Relaxed structures: WSSe on MgAl2Se4

In the stack, the two sheets are strained by up to about 3% to share a cell.

The stack (Al6Mg3S4Se16W4), relaxed in r2SCAN+rVV10:
33
Lattice="6.5904 0 0 -3.2952 5.7074 0 0 0 30.359" pbc="T T F"
Se 0 0 6.978
Se 3.295 1.903 6.978
Se 0 3.805 6.978
Al 2.197 0 8.059
Al -1.098 1.903 8.059
Al 2.197 3.805 8.059
Se 2.197 0 10.336
Se -1.099 1.902 10.336
Se 2.197 3.805 10.336
Mg 3.294 1.9 11.78
Mg -0.001 3.803 11.78
Mg 3.294 5.706 11.78
Se 1.097 1.902 13.236
Se -2.197 3.805 13.238
Se 1.099 5.706 13.237
Al 1.095 1.902 15.511
Al -2.196 3.808 15.513
Al 1.1 5.705 15.513
Se 0.002 0.002 16.601
Se 3.292 1.901 16.581
Se 0.001 3.805 16.6
Se 0.312 2.07 20.147
Se -1.339 4.929 20.146
Se 1.955 4.925 20.147
Se 3.61 2.075 20.162
W 0.309 0.17 21.829
W 3.605 0.17 21.833
W -1.334 3.026 21.833
W 1.957 3.024 21.833
S 0.31 2.072 23.341
S 3.606 2.074 23.344
S -1.339 4.928 23.341
S 1.957 4.927 23.341
